Relaxed surfaces of Y6CN2 (C2/m)

Miller indices refer to the conventional cell with roughly a = 13.4 Å, b = 3.6 Å, c = 8.7 Å, beta = 108.1°. A slab's termination, or an adsorbate's site, needn't be the most stable one. Unless it was free, the lattice is the bulk crystal's, which may come from another functional.

A (20-1) slab (2 C, 4 N and 12 Y atoms), relaxed in RPBE:
18
Lattice="3.5478 0 0 -1.7739 9.2002 0 0 0 23.9758" pbc="T T F"
Y 1.774 1.021 7.611
Y 0 4.085 7.615
Y 1.774 7.104 7.617
N 1.774 3.09 8.936
N 0 6.087 8.935
C 1.774 9.185 8.908
Y 0 2.048 10.313
Y 1.774 5.079 10.301
Y 0 8.151 10.32
Y 1.774 1.053 13.675
Y 0 4.084 13.663
Y 1.774 7.182 13.656
N 0 0.045 15.04
N 1.774 3.042 15.04
C 0 6.147 15.068
Y 0 2.047 16.361
Y 1.774 5.111 16.365
Y 0 8.229 16.358

A (20-1) slab with H added as an adsorbate (4 C, 1 H, 8 N and 24 Y atoms, net moment 0.6 μB), relaxed in RPBE with the first 18 atoms held:
37
Lattice="7.0956 0 0 -1.7739 9.2002 0 0 0 23.9758" pbc="T T F"
Y 1.774 1.021 6.361
Y 5.322 1.021 6.361
Y 0 4.085 6.365
Y 3.548 4.085 6.365
Y 1.774 7.104 6.367
Y 5.322 7.104 6.367
N 1.774 3.09 7.686
N 5.322 3.09 7.686
N 0 6.087 7.685
N 3.548 6.087 7.685
C 1.774 9.185 7.658
C 5.322 9.185 7.658
Y 0 2.048 9.063
Y 3.548 2.048 9.063
Y 1.774 5.079 9.051
Y 5.322 5.079 9.051
Y 0 8.151 9.07
Y 3.548 8.151 9.07
Y 1.763 1.01 12.431
Y 5.315 1.017 12.435
Y 0.006 4.055 12.415
Y 3.526 4.061 12.409
Y 1.766 7.149 12.397
Y 5.313 7.165 12.415
N 3.541 0.015 13.793
N 7.086 0.032 13.793
N 1.766 2.996 13.783
N 5.313 3.01 13.788
C -0.013 6.119 13.807
C 3.544 6.118 13.807
Y -0.002 2.016 15.114
Y 3.532 2.037 15.104
Y 1.767 5.142 15.147
Y 5.314 5.073 15.101
Y 0.021 8.172 15.137
Y 3.511 8.175 15.137
H 1.765 7.176 16.213

A (20-1) slab with OH added as an adsorbate (4 C, 1 H, 8 N, 1 O and 24 Y atoms, net moment 0.5 μB), relaxed in RPBE with the first 18 atoms held:
38
Lattice="7.0956 0 0 -1.7739 9.2002 0 0 0 23.9758" pbc="T T F"
Y 1.774 1.021 6.361
Y 5.322 1.021 6.361
Y 0 4.085 6.365
Y 3.548 4.085 6.365
Y 1.774 7.104 6.367
Y 5.322 7.104 6.367
N 1.774 3.09 7.686
N 5.322 3.09 7.686
N 0 6.087 7.685
N 3.548 6.087 7.685
C 1.774 9.185 7.658
C 5.322 9.185 7.658
Y 0 2.048 9.063
Y 3.548 2.048 9.063
Y 1.774 5.079 9.051
Y 5.322 5.079 9.051
Y 0 8.151 9.07
Y 3.548 8.151 9.07
Y 1.772 1.021 12.428
Y 5.322 1.028 12.433
Y 0.015 4.071 12.41
Y 3.531 4.079 12.398
Y 1.774 7.162 12.376
Y 5.322 7.176 12.406
N -0.001 0.05 13.799
N 3.548 0.024 13.802
N 1.773 3.008 13.787
N 5.322 3.025 13.786
C 0 6.137 13.814
C 3.548 6.138 13.813
Y 0.007 2.025 15.112
Y 3.539 2.067 15.094
Y 5.322 5.079 15.089
Y 1.774 5.161 15.145
Y 0.031 8.181 15.134
Y 3.517 8.184 15.134
O 1.777 7.184 16.449
H 1.775 7.235 17.417

A (20-1) slab (2 C, 4 N and 12 Y atoms), relaxed in r2SCAN+rVV10:
18
Lattice="3.5478 0 0 -1.7739 9.2002 0 0 0 23.9667" pbc="T T F"
Y 1.774 1.032 7.737
Y 0 4.06 7.721
Y 1.774 7.183 7.682
C 0 6.136 8.942
N 0 0.036 8.988
N 1.774 3.034 8.988
Y 0 2.04 10.376
Y 1.774 5.104 10.382
Y 0 8.195 10.372
Y 1.774 1.001 13.595
Y 0 4.092 13.584
Y 1.774 7.156 13.59
C 1.774 3.06 15.024
N 0 6.162 14.979
N 1.774 9.16 14.979
Y 1.774 5.136 16.246
Y 0 8.164 16.23
Y 0 2.013 16.285

A (20-1) slab with N4Y12 beyond the crystal's formula (4 C, 12 N and 36 Y atoms, net moment 6.3 μB), relaxed in r2SCAN+rVV10:
52
Lattice="3.5478 0 0 0 18.4004 0 0 0 29.9311" pbc="T T F"
Y 1.774 1.037 7.706
Y 0 3.946 7.663
Y 1.774 7.278 7.662
Y 0 10.206 7.7
Y 1.774 13.258 7.676
Y 0 16.363 7.668
N 0 0.002 9.009
N 1.774 9.295 9.028
N 0 12.263 8.976
C 1.774 15.324 8.963
N 1.774 2.969 9.063
Y 1.774 11.25 10.339
Y 1.774 17.38 10.348
Y 0 2.018 10.364
Y 1.774 5.002 10.398
Y 0 8.258 10.401
Y 0 14.292 10.358
Y 1.774 1.003 13.639
Y 0 4.098 13.603
Y 1.774 7.151 13.614
Y 0 10.195 13.608
Y 1.774 13.313 13.628
Y 0 16.365 13.659
C 1.774 3.064 14.966
N 0 6.171 14.967
N 1.774 9.15 14.959
C 0 12.264 14.966
N 1.774 15.378 14.972
N 0 18.357 14.964
Y 0 2.031 16.328
Y 1.774 5.125 16.292
Y 0 8.164 16.272
Y 1.774 11.215 16.303
Y 0 14.333 16.323
Y 1.774 17.377 16.317
Y 1.774 1.127 19.533
Y 0 16.271 19.53
Y 0 4.11 19.567
Y 1.774 7.149 19.583
Y 0 10.236 19.573
Y 1.774 13.279 19.592
N 1.774 3.159 20.868
N 0 6.126 20.922
N 1.774 15.234 20.903
C 1.774 9.204 20.968
N 0 12.266 20.955
Y 1.774 5.092 22.226
Y 0 14.323 22.231
Y 0 2.182 22.268
Y 0 8.166 22.263
Y 1.774 11.271 22.255
Y 1.774 17.25 22.269

A (20-1) slab with CY6 beyond the crystal's formula (6 C, 10 N and 36 Y atoms, net moment 11.3 μB), relaxed in r2SCAN+rVV10:
52
Lattice="3.5478 0 0 0 18.4004 0 0 0 29.9311" pbc="T T F"
Y 0 10.479 7.576
Y 1.774 1.05 7.709
Y 0 4.069 7.709
Y 1.774 7.14 7.685
Y 1.774 13.336 7.661
Y 0 16.424 7.659
C 1.774 15.383 8.942
N 0 0.056 8.971
N 1.774 3.036 8.973
C 0 6.134 8.955
N 0 12.32 8.989
Y 1.774 11.301 10.326
Y 0 14.323 10.342
Y 0 2.044 10.351
Y 1.774 5.097 10.386
Y 1.774 17.422 10.355
Y 0 8.095 10.472
Y 1.774 1.005 13.614
Y 0 4.111 13.618
Y 0 10.199 13.628
Y 1.774 13.296 13.605
Y 0 16.359 13.626
Y 1.774 7.155 13.656
N 1.774 15.364 14.947
N 0 18.364 14.934
C 1.774 3.064 14.966
N 0 6.165 14.997
N 1.774 9.164 14.984
C 0 12.264 14.966
Y 0 2.017 16.313
Y 1.774 5.123 16.317
Y 0 8.17 16.305
Y 1.774 11.232 16.326
Y 0 14.329 16.303
Y 1.774 17.374 16.275
Y 1.774 1.031 19.545
Y 0 16.433 19.459
Y 0 4.085 19.58
Y 1.774 7.107 19.576
Y 0 10.205 19.589
Y 1.774 13.228 19.605
N 0 12.208 20.942
N 1.774 3.092 20.958
N 0 6.072 20.961
C 1.774 9.145 20.989
C 0 18.394 20.976
Y 0 2.059 22.222
Y 1.774 5.078 22.222
Y 1.774 17.388 22.246
Y 0 8.105 22.272
Y 1.774 11.192 22.27
Y 0 14.049 22.355

A (20-1) slab with N2Y12 beyond the crystal's formula (4 C, 10 N and 36 Y atoms, net moment 9.5 μB), relaxed in r2SCAN+rVV10:
50
Lattice="3.5478 0 0 0 18.4004 0 0 0 29.9311" pbc="T T F"
Y 0 10.338 7.641
Y 0 16.385 7.643
Y 1.774 1.04 7.686
Y 0 3.958 7.665
Y 1.774 7.233 7.669
Y 1.774 13.265 7.663
C 1.774 15.344 8.921
N 0 0.01 8.984
N 1.774 2.972 9.037
N 0 12.285 8.982
Y 0 2.013 10.348
Y 0 14.291 10.329
Y 1.774 17.387 10.325
Y 1.774 4.99 10.401
Y 1.774 11.29 10.357
Y 0 8.126 10.512
Y 1.774 1.008 13.618
Y 0 4.105 13.611
Y 1.774 7.156 13.648
Y 0 10.193 13.623
Y 1.774 13.295 13.607
Y 0 16.361 13.627
N 1.774 15.365 14.927
N 0 18.354 14.929
C 1.774 3.064 14.966
N 0 6.175 15.002
N 1.774 9.163 15.004
C 0 12.264 14.966
Y 0 2.023 16.32
Y 1.774 5.12 16.313
Y 0 8.168 16.304
Y 1.774 11.234 16.325
Y 0 14.335 16.308
Y 1.774 17.372 16.283
Y 0 16.403 19.419
Y 1.774 1.138 19.53
Y 0 4.115 19.584
Y 1.774 7.142 19.606
Y 0 10.237 19.602
Y 1.774 13.239 19.574
N 1.774 3.156 20.894
N 0 6.118 20.947
N 0 12.244 20.949
C 1.774 9.185 21.01
Y 1.774 5.088 22.245
Y 0 2.171 22.266
Y 0 8.144 22.288
Y 1.774 11.263 22.268
Y 0 14.191 22.29
Y 1.774 17.296 22.262

A (20-1) slab with N4Y10 beyond the crystal's formula (4 C, 12 N and 34 Y atoms, net moment 10.4 μB), relaxed in r2SCAN+rVV10:
50
Lattice="3.5478 0 0 0 18.4004 0 0 0 29.9311" pbc="T T F"
Y 1.774 13.256 7.709
Y 0 16.396 7.665
Y 1.774 1.096 7.756
Y 0 10.284 7.754
Y 0 4.145 7.929
C 1.774 15.335 8.932
N 0 0.038 8.979
N 1.774 9.344 9.023
N 0 12.212 8.988
N 1.774 3.057 9.063
Y 0 8.115 10.099
Y 0 2.003 10.422
Y 1.774 11.242 10.41
Y 0 14.307 10.367
Y 1.774 17.394 10.354
Y 1.774 4.953 10.622
Y 1.774 0.993 13.646
Y 0 4.093 13.624
Y 1.774 7.157 13.578
Y 0 10.208 13.618
Y 1.774 13.304 13.615
Y 0 16.369 13.672
N 0 6.187 14.946
N 1.774 9.154 14.925
C 1.774 3.064 14.966
C 0 12.264 14.966
N 1.774 15.374 15.006
N 0 18.341 14.985
Y 0 2.035 16.307
Y 1.774 5.135 16.285
Y 0 8.159 16.259
Y 1.774 11.225 16.316
Y 0 14.321 16.313
Y 1.774 17.372 16.353
Y 1.774 1.175 19.309
Y 0 4.125 19.509
Y 1.774 13.287 19.521
Y 1.774 7.135 19.577
Y 0 10.222 19.564
Y 0 16.413 19.832
N 1.774 3.072 20.868
N 0 12.316 20.943
N 1.774 15.185 20.908
N 0 6.09 20.952
C 1.774 9.193 20.999
Y 0 1.983 22.002
Y 1.774 5.032 22.175
Y 1.774 11.273 22.222
Y 0 14.245 22.177
Y 0 8.133 22.266
